Relaxed structures: Fm-3m CaF2(110) on P-4m2 AlGaAs2(100) [zincblende (110)]

1 cell of CaF2(110) on 1 of AlGaAs2(100), with [1-10] along [010]; the film is strained by +4.5% and +4.1% in the plane and −3.8% along its normal. The learned potential PET-MAD placed the film on the substrate, for up to three pairs of terminations. DFT then relaxed up to 6 Å on each side of the interface, with the rest of the substrate held and the rest of the film rigid, and the same atoms of each slab alone.

The strained slab of Fm-3m CaF2(110) alone (10 Ca and 20 F atoms), relaxed in r2SCAN+rVV10:
30
Lattice="3.9959 0 0 0 5.6719 0 0 0 30.24" pbc="T T F"
F 2.008 0.405 6.816
F 2.007 3.48 6.815
Ca 0.009 4.778 6.978
Ca 2.007 1.942 8.563
F 0.009 0.558 8.678
F 0.009 3.327 8.677
F 2.007 0.5 10.494
F 2.007 3.384 10.494
Ca 0.008 4.778 10.533
F 0.009 0.55 12.35
Ca 2.006 1.942 12.35
F 0.009 3.334 12.35
F 2.006 0.498 14.197
F 2.007 3.386 14.196
Ca 0.008 4.778 14.197
F 0.009 0.55 16.043
Ca 2.006 1.942 16.043
F 0.009 3.334 16.044
F 2.006 0.498 17.89
F 2.007 3.386 17.89
Ca 0.008 4.778 17.89
F 0.011 0.547 19.747
Ca 2.007 1.942 19.704
F 0.011 3.337 19.747
F 2.005 0.491 21.561
F 2.006 3.395 21.56
Ca 0.006 4.778 21.684
Ca 2.008 1.943 23.261
F 0.012 0.645 23.446
F 0.012 3.241 23.44

The interface (6 Al, 12 As, 10 Ca, 20 F and 6 Ga atoms), relaxed in r2SCAN+rVV10:
54
Lattice="3.9959 0 0 0 5.6719 0 0 0 56" pbc="T T F"
As 3.987 1.241 7.451
Al 1.989 2.427 8.108
Ga 0 0.022 9.598
As 1.997 4.26 9.69
As 3.993 1.405 11.665
Al 1.996 2.828 11.69
Ga 0 0 13.675
As 1.998 4.251 13.675
As 0 1.421 15.673
Al 1.998 2.836 15.673
Ga 0 0 17.671
As 1.998 4.251 17.671
As 0 1.421 19.669
Al 1.998 2.836 19.669
Ga 0 0 21.667
As 1.998 4.251 21.667
As 0 1.421 23.665
Al 1.998 2.836 23.665
Ga 0.002 0.002 25.674
As 2 4.249 25.661
As 0.002 1.428 27.689
Al 2 2.853 27.678
Ga 0.002 5.426 29.478
As 2 4.127 29.74
F 0 0.625 31.293
Ca 1.997 2.073 31.879
F 3.995 3.042 32.196
F 1.997 0.564 33.545
Ca 3.995 4.768 33.621
F 1.997 3.518 33.757
F 3.995 0.555 35.449
Ca 1.997 1.98 35.495
F 3.995 3.342 35.511
F 1.997 0.528 37.33
F 1.997 3.416 37.33
Ca 3.995 4.808 37.33
F 3.995 0.58 39.177
Ca 1.997 1.972 39.177
F 3.995 3.364 39.177
F 1.997 0.528 41.024
F 1.997 3.416 41.023
Ca 3.995 4.808 41.024
F 3.995 0.58 42.87
Ca 1.997 1.972 42.87
F 3.995 3.364 42.871
F 2 0.531 44.727
F 2 3.413 44.727
Ca 3.995 4.808 44.684
F 3.994 0.589 46.54
F 3.994 3.357 46.542
Ca 1.995 1.972 46.664
Ca 0.001 4.808 48.241
F 2.001 0.435 48.42
F 2.001 3.51 48.426
